Relaxed crystal structures

Sc5O2 (R-3m), relaxed in r2SCAN:
{"group": "R-3m", "cell": {"a": 3.207, "c": 39.409}, "sites": [["Sc", "3a", 0, 0, 0], ["Sc", "6c", 0, 0, 0.2672], ["Sc", "6c", 0, 0, 0.1323], ["O", "6c", 0, 0, 0.3631]]}

Ti8O (P-3m1), relaxed in r2SCAN:
{"group": "P-3m1", "cell": {"a": 5.887, "c": 4.716}, "sites": [["Ti", "6i", 0.1667, 0.8333, 0.2559], ["Ti", "2d", "1/3", "2/3", 0.7339], ["O", "1a", 0, 0, 0]]}
